Relaxed point defects in SrLa3MgAlO8 (Amm2)

Each is one defect in a periodic cell, named by the atoms that it adds and removes. Nearby atoms may have rearranged, and its site needn't be the most stable one. Unless it was free, the lattice is the bulk crystal's, which may come from another functional.

O in place of one Mg atom (Al6La18Mg5O49Sr6, charge -4), loosely relaxed in r2SCAN:
84
Lattice="-10.7912 0 0 -5.3956 8.1219 -6.3004 -5.3956 -8.1219 -6.3004" pbc="T T T"
Sr -21.532 0.001 -12.582
Sr -16.25 0 -12.556
O -9.568 -1.506 -10.885
Mg -13.513 -0.018 -10.85
O -14.873 -1.461 -10.804
O -17.48 -1.435 -10.777
O -12.141 -1.446 -10.823
O -14.871 1.407 -10.758
O -12.128 1.41 -10.838
O -9.517 1.424 -10.751
O -17.448 1.475 -10.718
La -10.704 -0.083 -9.185
La -13.475 -2.713 -9.058
La -8.182 -2.728 -9.091
La -16.34 -0.001 -9.109
La -13.501 2.706 -9.059
La -8.093 2.693 -9.025
O -10.889 -2.829 -8.787
O -16.261 -2.738 -8.767
O -10.843 2.761 -8.796
O -15.954 3.035 -8.843
O -13.458 -0.055 -8.673
O -8.611 -0.573 -8.456
O -6.876 1.237 -7.795
O -16.194 -5.463 -6.702
O -10.782 -5.48 -6.67
O -8.036 -2.833 -6.721
O -13.497 -2.615 -6.726
O -13.512 2.518 -6.742
O -8.404 3.081 -6.683
O -16.267 5.398 -6.657
O -10.785 5.448 -6.723
O -10.838 0.008 -6.589
O -15.888 -0.221 -6.518
Sr -16.2 2.649 -6.412
La -8.098 -5.424 -6.281
Sr -16.162 -2.765 -6.332
Sr -10.806 -2.735 -6.336
La -13.496 -0.041 -6.326
La -8.114 -0.045 -6.335
Sr -10.851 2.735 -6.335
La -8.179 5.411 -6.299
La -13.489 -5.682 -6.154
La -13.473 5.674 -6.178
Mg -8.14 2.714 -4.652
Al -5.45 5.345 -4.658
O -12.087 -4.098 -4.552
O -9.443 -4.112 -4.646
O -4.094 -4.12 -4.551
Mg -13.488 -2.729 -4.593
Mg -8.088 -2.724 -4.631
Al -10.807 -0.007 -4.598
Al -5.37 -0.039 -4.592
O -6.706 1.293 -4.635
Mg -13.517 2.691 -4.643
O -12.136 4.109 -4.568
O -4.134 4.05 -4.556
Al -10.753 -5.373 -4.512
Al -5.406 -5.419 -4.454
O -6.705 -4.123 -4.497
O -12.117 -1.296 -4.507
O -9.499 -1.329 -4.508
O -6.705 -1.323 -4.544
O -12.111 1.301 -4.476
O -9.488 1.289 -4.533
O -6.761 4.083 -4.543
O -4.079 1.265 -4.443
O -9.532 4.088 -4.359
Al -10.814 5.395 -4.393
O -4.08 -1.343 -4.324
La -10.785 -2.69 -2.786
La -5.424 -2.712 -2.798
La -8.086 0.004 -2.846
La -2.688 -0.012 -2.774
La -10.815 2.659 -2.792
La -5.451 2.668 -2.815
O -10.809 0.023 -2.479
O -5.518 0.036 -2.484
O -8.073 -2.698 -2.318
O -2.617 -2.712 -2.349
O -8.024 2.612 -2.305
O -2.678 2.661 -2.338
O -8.111 -0.011 -0.577
O -2.753 0.026 -0.425

O in place of one Mg atom (Al6La18Mg5O49Sr6, charge -1, atomic moments summing to 0.9 μB), loosely relaxed in r2SCAN:
84
Lattice="-10.7912 0 0 -5.3956 8.1219 -6.3004 -5.3956 -8.1219 -6.3004" pbc="T T T"
Sr -16.261 -0.024 -12.556
O -20.25 -1.329 -11.068
Mg -13.507 -0.006 -10.856
O -17.465 -1.506 -10.771
O -14.848 -1.436 -10.751
O -12.071 -1.399 -10.784
O -17.462 1.443 -10.803
O -14.882 1.414 -10.752
O -12.159 1.445 -10.808
O -9.555 1.441 -10.747
O -9.016 -0.931 -9.851
La -16.332 0.03 -9.149
La -8.078 2.646 -9.068
La -7.938 -2.87 -8.991
La -13.466 -2.703 -9.021
La -10.926 0.199 -9.023
La -13.531 2.754 -9.035
O -10.789 -2.736 -8.84
O -10.885 2.738 -8.753
O -16.185 2.811 -8.777
O -16.184 -2.796 -8.746
O -13.403 0.031 -8.62
O -7.748 0.365 -8.338
O -8.082 -2.66 -6.695
O -13.503 -2.535 -6.722
O -13.512 2.695 -6.702
O -8.136 2.872 -6.694
O -10.74 5.402 -6.669
O -16.189 -5.435 -6.62
O -10.72 -5.426 -6.65
O -16.071 -0.011 -6.577
O -10.76 0.024 -6.605
O -16.172 5.438 -6.573
Sr -5.413 -8.079 -6.312
Sr -16.142 -2.701 -6.295
Sr -10.802 -2.701 -6.335
La -13.532 -0.006 -6.266
Sr -16.171 2.714 -6.314
Sr -10.777 2.722 -6.285
La -8.111 5.395 -6.27
La -13.367 5.482 -6.258
La -13.5 -5.703 -6.155
La -8.131 -5.459 -6.231
La -8.075 -0.005 -6.188
Al -5.42 -5.385 -4.55
Mg -13.48 -2.714 -4.612
Mg -8.091 -2.707 -4.583
Mg -13.482 2.707 -4.605
Mg -8.089 2.705 -4.582
Al -10.786 -5.386 -4.519
O -12.107 -4.106 -4.537
O -9.477 -4.098 -4.51
O -6.717 -4.102 -4.522
O -4.092 -4.096 -4.481
O -12.102 -1.303 -4.495
O -9.496 -1.316 -4.458
O -6.685 -1.308 -4.492
Al -10.807 -0.003 -4.526
Al -5.376 0.006 -4.517
O -12.123 1.283 -4.492
O -9.482 1.3 -4.483
O -6.709 1.295 -4.542
O -12.042 4.045 -4.5
O -6.702 4.076 -4.485
O -4.02 4.194 -4.494
Al -5.444 5.356 -4.515
O -4.063 -1.288 -4.424
O -4.088 1.333 -4.435
O -9.448 4.104 -4.433
Al -10.752 5.377 -4.432
La -10.828 -2.703 -2.779
La -5.381 -2.72 -2.799
La -8.077 -0.013 -2.78
La -10.749 2.646 -2.763
La -5.421 2.675 -2.751
La -2.691 -0.012 -2.741
O -10.827 0.022 -2.479
O -5.435 0.036 -2.472
O -8.034 -2.732 -2.319
O -2.623 -2.653 -2.306
O -8.05 2.652 -2.274
O -2.662 2.724 -2.299
O -8.098 -0.029 -0.552
O -2.721 0.036 -0.393

O in place of one Al atom (Al5La18Mg6O49Sr6, charge -3), loosely relaxed in r2SCAN:
84
Lattice="-10.7912 0 0 -5.3956 8.1219 -6.3004 -5.3956 -8.1219 -6.3004" pbc="T T T"
Sr -16.171 0.024 -12.562
Sr -10.799 0.009 -12.482
O -14.879 -1.436 -10.905
O -9.433 -1.435 -10.849
Mg -18.844 0.001 -10.801
Mg -13.505 -0.031 -10.788
O -14.83 1.415 -10.782
O -17.495 -1.411 -10.706
O -12.087 -1.394 -10.692
O -17.459 1.399 -10.691
O -9.462 1.388 -10.73
O -12.068 1.374 -10.575
La -8.087 -2.763 -9.01
La -13.534 -2.693 -8.98
La -10.69 -0.064 -9.037
La -16.159 -0.042 -8.963
La -8.14 2.749 -8.998
La -13.393 2.567 -8.896
O -10.545 3.002 -8.784
O -16.094 -2.614 -8.739
O -10.703 -2.649 -8.743
O -16.068 2.569 -8.678
O -13.846 -0.237 -8.611
O -8.186 -0.02 -8.567
O -11.8 1.019 -7.493
O -10.857 -5.48 -6.709
O -7.987 -2.996 -6.705
O -8.029 2.728 -6.655
O -13.563 3.125 -6.67
O -13.338 -2.72 -6.647
O -16.339 -0.034 -6.557
O -16.301 5.427 -6.598
O -10.961 5.43 -6.64
O -16.346 -5.515 -6.537
Sr -10.806 -2.998 -6.295
Sr -5.405 -2.755 -6.301
Sr -16.158 2.761 -6.277
La -13.478 5.475 -6.267
La -13.404 -5.491 -6.222
La -8.063 -5.464 -6.221
La -8.041 0.151 -6.175
Sr -10.772 2.76 -6.244
La -8.072 5.43 -6.213
O -10.297 -0.657 -6.081
La -13.158 -0.095 -6.098
O -9.576 -1.324 -4.939
O -4.053 -4.163 -4.676
Mg -8.085 -2.753 -4.606
Al -5.38 -0.013 -4.577
O -4.038 1.254 -4.604
Mg -13.518 2.752 -4.59
Al -5.369 -5.409 -4.477
Mg -13.525 -2.776 -4.532
O -4.154 -1.375 -4.487
O -6.79 -1.261 -4.472
Mg -8.034 2.775 -4.496
O -9.469 4.139 -4.476
O -9.481 -4.124 -4.414
O -6.71 -4.136 -4.373
O -12.171 1.382 -4.428
O -9.322 1.368 -4.397
O -6.631 1.353 -4.427
O -12.104 4.129 -4.359
O -4.099 4.123 -4.425
O -6.7 4.161 -4.419
Al -10.793 5.413 -4.403
Al -5.387 5.423 -4.446
O -12.086 -4.166 -4.349
Al -10.745 -5.44 -4.241
O -12.24 -1.392 -4.225
La -10.77 2.402 -2.887
La -10.795 -2.457 -2.793
La -2.7 0.017 -2.764
La -5.356 2.637 -2.764
La -5.384 -2.688 -2.747
La -8.174 0.047 -2.736
O -5.293 0.03 -2.464
O -8.271 -2.444 -2.386
O -2.837 2.638 -2.276
O -8.054 2.751 -2.254
O -2.885 -2.813 -2.238
O -10.582 -0.056 -2.198
O -2.614 -0.014 -0.367
O -7.994 0.109 -0.347

O in place of one Al atom (Al5La18Mg6O49Sr6, charge -2, atomic moments summing to 0.9 μB), loosely relaxed in r2SCAN:
84
Lattice="-10.7912 0 0 -5.3956 8.1219 -6.3004 -5.3956 -8.1219 -6.3004" pbc="T T T"
Sr -16.169 0.028 -12.571
Sr -10.8 0.004 -12.472
O -14.884 -1.433 -10.898
O -9.434 -1.438 -10.843
Mg -18.844 0 -10.804
Mg -13.505 -0.028 -10.792
O -14.827 1.426 -10.781
O -17.499 -1.421 -10.71
O -12.089 -1.394 -10.688
O -17.456 1.4 -10.701
O -9.458 1.393 -10.726
O -12.064 1.373 -10.58
La -13.531 -2.694 -8.995
La -8.083 -2.744 -9.006
La -10.692 -0.064 -9.033
La -16.166 -0.048 -8.98
La -8.131 2.749 -8.997
La -13.385 2.569 -8.893
O -10.539 2.994 -8.784
O -16.103 -2.653 -8.745
O -10.704 -2.651 -8.736
O -16.079 2.57 -8.678
O -13.863 -0.255 -8.616
O -8.165 -0.031 -8.571
O -11.839 1.013 -7.498
O -10.848 -5.465 -6.736
O -7.993 -2.991 -6.698
O -13.355 -2.713 -6.657
O -13.566 3.119 -6.662
O -8.035 2.694 -6.645
O -16.296 5.42 -6.599
O -10.953 5.426 -6.638
O -16.331 -5.499 -6.549
O -16.303 -0.028 -6.544
Sr -10.815 -2.976 -6.29
Sr -5.404 -2.753 -6.289
Sr -16.152 2.772 -6.279
Sr -10.773 2.75 -6.263
La -13.483 5.473 -6.267
La -13.406 -5.492 -6.208
La -8.059 -5.457 -6.208
La -13.23 -0.136 -6.161
La -7.996 0.123 -6.201
La -8.061 5.439 -6.21
O -10.278 -0.635 -6.1
O -9.573 -1.277 -4.959
O -4.051 -4.16 -4.667
Mg -8.085 -2.749 -4.596
O -4.016 1.259 -4.588
Mg -13.506 2.763 -4.6
Al -5.368 -5.405 -4.461
Mg -13.519 -2.772 -4.531
O -4.143 -1.372 -4.471
O -6.79 -1.26 -4.465
Al -5.378 -0.022 -4.543
O -12.125 1.355 -4.452
Mg -8.048 2.778 -4.507
O -9.472 4.135 -4.483
O -12.09 -4.165 -4.358
O -9.491 -4.109 -4.414
O -6.714 -4.136 -4.367
O -6.652 1.35 -4.426
O -9.386 1.368 -4.39
O -12.093 4.113 -4.364
O -6.696 4.148 -4.41
O -4.095 4.121 -4.406
Al -10.794 5.411 -4.43
Al -5.388 5.423 -4.426
O -12.225 -1.378 -4.253
Al -10.746 -5.434 -4.235
La -10.805 -2.474 -2.782
La -10.778 2.499 -2.792
La -5.354 2.641 -2.766
La -5.386 -2.694 -2.741
La -8.195 0.043 -2.712
La -2.66 -0.005 -2.749
O -5.287 0.038 -2.481
O -8.291 -2.429 -2.385
O -2.76 2.605 -2.3
O -8.133 2.727 -2.261
O -2.865 -2.802 -2.246
O -10.597 -0.042 -2.2
O -2.62 -0.029 -0.366
O -8 0.108 -0.348
